Relaxed surfaces of KC12H8Ba4 (P-3m1)

Miller indices refer to the conventional cell with roughly a = 4.3 Å, c = 22.8 Å. A slab's termination, or an adsorbate's site, needn't be the most stable one. Unless it was free, the lattice is the bulk crystal's, which may come from another functional.

A (0001) slab (4 Ba, 12 C, 8 H and 1 K atoms), relaxed in r2SCAN+rVV10 with the first 13 atoms held:
25
Lattice="4.2978 0 0 -2.1489 3.722 0 0 0 36.4304" pbc="T T F"
C -0.715 1.241 13.225
C 0.715 1.241 13.225
C -1.432 2.482 13.225
C 1.432 2.482 13.225
C -0.717 3.721 13.225
C 0.717 3.721 13.225
H 2.149 1.241 15.894
Ba 0 0 16.674
H 0 2.481 17.666
H 0 0 19.347
Ba 0 2.481 20.35
H 2.149 1.241 21.331
H 0 2.481 23.094
C 1.433 0 7.92
C 2.865 0 7.92
C -0.716 1.241 7.92
C 0.716 1.241 7.92
C -1.433 2.481 7.92
C 1.433 2.481 7.92
K 0 0 10.573
Ba 2.149 1.241 24.078
H 0 0 25.085
H 2.149 1.241 26.768
Ba 0 0 27.778
H 0 2.481 28.689
